Relaxed structures from a DFT study of C on Si's site next to Cl on C's site in SiC (P63mc); 4H polytype, on the C site with 4 Si at 1.88 to 1.90 Å and the Si site with 4 C at 1.88 to 1.89 Å

They can include metastable forms, forms that only their symmetry keeps from distorting, and reference structures, such as a clean host or a free molecule. Many lattices were held, and may come from another functional. Learned potentials proposed many of the starting structures, and made any amorphous part.

A supercell with the defect (80 C, 1 Cl and 79 Si atoms, charge +1), relaxed in r2SCAN:
160
Lattice="-6.1558 10.6622 0 7.6948 -2.6655 -10.0772 -12.3116 -5.3311 0" pbc="T T T"
Si 0.007 -5.332 -10.073
Si 1.544 -2.666 -10.076
Si 4.623 -2.67 -10.066
Si -9.23 0.004 -10.064
Si -7.701 2.657 -10.062
Si 1.542 2.662 -10.075
Si -3.074 5.33 -10.075
Si 0.001 5.335 -10.059
C -6.173 -5.312 -8.209
C -3.062 -5.315 -8.205
C -7.701 -2.655 -8.189
C -4.616 -2.659 -8.189
C -1.53 -2.663 -8.193
C 1.551 -2.667 -8.186
C 4.638 -2.669 -8.163
C -9.244 0.018 -8.172
C -6.158 0.006 -8.195
C -3.078 0.001 -8.2
C -0.001 0.003 -8.201
C 3.08 0.003 -8.191
C -10.774 2.671 -8.212
C -7.715 2.664 -8.161
C -4.622 2.662 -8.196
C -1.539 2.665 -8.198
C 1.538 2.663 -8.193
C -6.153 5.333 -8.185
C -3.071 5.33 -8.189
C 0.01 5.345 -8.171
Si -4.619 -6.204 -7.876
Si -6.162 -3.526 -7.574
Si -3.071 -3.529 -7.576
Si 0.011 -3.549 -7.56
Si -4.619 -0.875 -7.563
Si -1.538 -0.88 -7.569
Si 1.536 -0.887 -7.566
Si 4.606 -0.891 -7.563
Si -6.165 1.778 -7.555
Si -3.08 1.777 -7.564
Si -0.002 1.777 -7.563
Si 3.073 1.781 -7.559
Si -7.682 4.442 -7.561
Si -4.609 4.44 -7.562
Si -3.063 7.104 -7.552
Si -7.704 -0.873 -7.548
Si -9.268 1.789 -7.499
Si -1.53 4.443 -7.547
Si 1.539 4.435 -7.547
Si 0.033 7.116 -7.498
C -7.707 -6.213 -5.66
C -9.238 -3.555 -5.662
C -6.165 -3.51 -5.671
C -3.064 -3.509 -5.671
C -10.774 -0.922 -5.668
C -7.72 -0.865 -5.656
C -4.627 -0.873 -5.666
C -1.54 -0.871 -5.671
C 1.534 -0.89 -5.668
C -6.207 1.789 -5.663
C -3.094 1.781 -5.668
C -0.008 1.773 -5.667
C -4.603 4.444 -5.666
C -1.52 4.443 -5.658
C -7.679 4.457 -5.659
C -6.133 7.117 -5.662
C -3.023 7.112 -5.66
C -12.16 1.794 -5.573
C -9.384 1.803 -5.578
Cl -10.776 4.396 -5.639
Si -7.731 -2.616 -5.035
Si -4.618 -2.63 -5.028
Si -1.499 -2.622 -5.036
Si -12.257 0.009 -5.004
Si -9.303 0.024 -5
Si -6.18 0.01 -5.036
Si -3.085 0.011 -5.042
Si -0.002 0.008 -5.042
Si 3.044 0.008 -5.033
Si -13.772 2.653 -5.018
Si -7.769 2.657 -5.021
Si -4.638 2.665 -5.041
Si -1.544 2.672 -5.044
Si 1.529 2.66 -5.04
Si -6.109 5.342 -5.031
Si -3.048 5.328 -5.039
Si -4.579 7.998 -5.037
Si -6.425 -5.149 -4.932
Si -8.967 5.509 -4.934
C -10.77 1.898 -4.755
C -10.774 2.597 -3.301
C -3.079 -0.002 -3.153
C 0 -0.003 -3.152
C -4.624 2.663 -3.153
C -1.546 2.657 -3.153
C -3.078 5.331 -3.151
C -4.606 7.996 -3.15
C -9.237 -5.335 -3.147
C -10.773 -2.673 -3.147
C -7.695 -2.669 -3.145
C -4.615 -2.659 -3.149
C -12.331 -0.029 -3.129
C -9.216 -0.025 -3.128
C -6.153 0.001 -3.149
C -13.846 2.66 -3.146
C -7.698 2.662 -3.15
C -12.32 5.338 -3.138
C -9.223 5.341 -3.141
C -6.149 5.333 -3.145
C -7.687 8.001 -3.149
Si -10.774 0.864 -2.585
Si -12.282 3.513 -2.572
Si -9.261 3.515 -2.574
Si -10.775 -4.446 -2.522
Si -7.721 -4.433 -2.491
Si -12.319 -1.787 -2.524
Si -9.231 -1.78 -2.516
Si -6.159 -1.77 -2.515
Si -3.071 -1.77 -2.513
Si -13.846 0.874 -2.516
Si -7.695 0.876 -2.516
Si -4.616 0.887 -2.519
Si -1.543 0.885 -2.529
Si -15.382 3.551 -2.514
Si -6.159 3.551 -2.521
Si -3.083 3.554 -2.531
Si -10.772 6.237 -2.516
Si -7.666 6.233 -2.491
Si -4.606 6.221 -2.514
Si -6.144 8.885 -2.522
C -12.295 3.542 -0.662
C -9.249 3.544 -0.665
C -10.77 -4.447 -0.626
C -12.311 -1.783 -0.626
C -9.222 -1.781 -0.624
C -6.152 -1.779 -0.622
C -13.85 0.887 -0.622
C -10.769 0.876 -0.642
C -7.687 0.886 -0.623
C -4.609 0.885 -0.618
C -1.539 0.886 -0.63
C -15.387 3.554 -0.619
C -6.158 3.554 -0.629
C -3.088 3.561 -0.633
C -13.854 6.214 -0.608
C -10.772 6.219 -0.633
C -7.693 6.221 -0.612
C -4.617 6.225 -0.619
C -9.229 8.884 -0.619
C -6.153 8.876 -0.628
Si -10.757 -2.66 -0.043
Si -15.391 0.008 -0.002
Si -12.303 0.004 -0.015
Si -9.234 0.005 -0.013
Si 0 -0.017 -0.039
Si -10.771 2.647 -0.019
Si -13.843 2.664 -0.011
Si -7.701 2.664 -0.018
Si -4.622 2.665 -0.005
Si -1.556 2.674 -0.048
Si -12.307 5.317 -0.011
Si -9.238 5.319 -0.011

A supercell with the defect (79 C, 1 Cl and 80 Si atoms, charge +3), relaxed in r2SCAN:
160
Lattice="-6.1558 10.6622 0 7.6948 -2.6655 -10.0772 -12.3116 -5.3311 0" pbc="T T T"
Si -6.154 -5.322 -10.071
Si -7.685 -2.669 -10.071
Si -6.15 -0.004 -10.075
Si 3.086 0.004 -10.071
Si -7.69 2.665 -10.074
Si -4.625 2.659 -10.073
Si -4.612 -7.968 -10.048
Si 4.618 -2.637 -10.048
Si -9.204 -0.013 -10.047
Si -1.564 2.648 -10.049
Si 1.566 2.65 -10.048
Si -3.105 5.317 -10.049
C -6.156 -5.33 -8.186
C -3.082 -5.344 -8.201
C -7.696 -2.665 -8.186
C -4.631 -2.662 -8.202
C 1.553 -2.661 -8.202
C 4.619 -2.663 -8.179
C -9.23 0.001 -8.178
C -6.158 0 -8.189
C -3.088 0.009 -8.201
C 0.011 0.01 -8.202
C 3.081 0.002 -8.188
C -10.771 2.665 -8.179
C -7.695 2.664 -8.19
C -4.619 2.664 -8.187
C -1.54 2.664 -8.178
C 1.542 2.666 -8.179
C -6.153 5.318 -8.201
C -3.079 5.331 -8.178
C 0 5.33 -8.206
C -1.539 -2.665 -8.148
Si -4.624 -6.222 -7.556
Si -6.165 -3.555 -7.559
Si -3.125 -3.579 -7.614
Si 0.045 -3.58 -7.614
Si -7.692 -0.891 -7.552
Si -4.624 -0.887 -7.569
Si 1.546 -0.884 -7.568
Si 4.619 -0.883 -7.551
Si -1.54 -0.836 -7.614
Si -9.23 1.778 -7.552
Si -6.158 1.775 -7.558
Si -3.085 1.781 -7.557
Si 0.003 1.783 -7.555
Si 3.082 1.777 -7.552
Si -7.696 4.435 -7.569
Si -4.617 4.434 -7.557
Si -1.539 4.442 -7.554
Si 1.542 4.444 -7.555
Si -3.072 7.108 -7.555
Si 0.002 7.108 -7.556
C -7.692 -6.218 -5.66
C -9.235 -3.554 -5.662
C -6.158 -3.553 -5.662
C -3.109 -3.571 -5.698
C -10.776 -0.886 -5.666
C -7.697 -0.889 -5.66
C -4.621 -0.886 -5.669
C -1.539 -0.854 -5.699
C 1.543 -0.886 -5.67
C -12.313 1.773 -5.668
C -9.234 1.777 -5.661
C -6.156 1.777 -5.663
C -3.079 1.776 -5.663
C 0 1.778 -5.662
C -10.773 4.441 -5.661
C -7.695 4.439 -5.669
C -4.618 4.443 -5.663
C -1.54 4.442 -5.663
C -6.126 7.092 -5.699
C -3.077 7.109 -5.662
Si -1.54 -2.665 -5.582
Si -4.636 -2.653 -5.06
Si -3.098 0.007 -5.06
Si 0.021 0.01 -5.059
Si -9.232 5.308 -5.059
Si -6.159 5.31 -5.06
Si -4.598 8.01 -5.059
Si -9.224 -5.326 -5.043
Si -6.154 -5.33 -5.039
Si -10.769 -2.659 -5.044
Si -7.7 -2.664 -5.043
Si -9.236 0 -5.041
Si -6.165 0.004 -5.043
Si -13.843 2.666 -5.045
Si -10.775 2.658 -5.044
Si -7.696 2.656 -5.043
Si -4.618 2.665 -5.049
Si -1.539 2.667 -5.04
Si -3.076 5.331 -5.04
Si 0 5.33 -5.038
C -9.228 -5.331 -3.152
C -10.772 -2.651 -3.155
C -7.71 -2.67 -3.153
C -4.643 -2.672 -3.157
C -12.316 -0.004 -3.151
C -9.237 0 -3.151
C -3.084 0.021 -3.157
C 0.01 0.024 -3.157
C -13.836 2.66 -3.158
C -10.783 2.652 -3.155
C -4.607 2.671 -3.16
C -1.539 2.661 -3.151
C -9.251 5.31 -3.157
C -6.14 5.314 -3.157
C -3.08 5.333 -3.151
Cl -7.693 7.997 -3.205
C -4.589 7.991 -3.157
C -6.159 0.001 -3.149
C -7.694 2.662 -3.149
C -12.307 5.331 -3.15
Si -10.738 -4.401 -2.517
Si -7.69 -4.444 -2.518
Si -12.314 -1.774 -2.518
Si -9.238 -1.768 -2.518
Si -6.207 -1.773 -2.516
Si -13.846 0.886 -2.519
Si -10.777 0.876 -2.518
Si -7.704 0.883 -2.518
Si -4.642 0.922 -2.516
Si -1.536 0.905 -2.496
Si -9.255 3.503 -2.517
Si -6.137 3.513 -2.516
Si -15.334 3.559 -2.515
Si -12.307 3.551 -2.519
Si -3.069 3.558 -2.515
Si -10.788 6.209 -2.496
Si -4.599 6.211 -2.496
Si -3.385 -1.603 -2.397
Si -7.696 5.864 -2.397
Si -5.843 9.064 -2.396
C -10.769 -4.443 -0.628
C -12.312 -1.779 -0.627
C -9.234 -1.775 -0.619
C -6.158 -1.779 -0.626
C -13.852 0.89 -0.628
C -10.772 0.885 -0.619
C -7.695 0.887 -0.619
C -4.613 0.893 -0.627
C -1.537 0.888 -0.614
C -15.384 3.552 -0.625
C -12.313 3.554 -0.628
C -9.235 3.55 -0.626
C -6.149 3.553 -0.627
C -3.075 3.555 -0.624
C -13.85 6.216 -0.628
C -10.772 6.218 -0.613
C -7.694 6.198 -0.605
C -4.615 6.22 -0.614
C -9.25 8.894 -0.605
C -6.136 8.894 -0.605
Si -10.775 -2.665 -0.009
Si -7.7 -2.674 -0.009
Si -12.319 0 -0.012
Si -9.236 0 -0.003
Si -6.153 0.002 -0.008
Si -10.782 2.663 -0.009
Si -7.69 2.665 -0.007
Si -7.694 7.996 -0.003
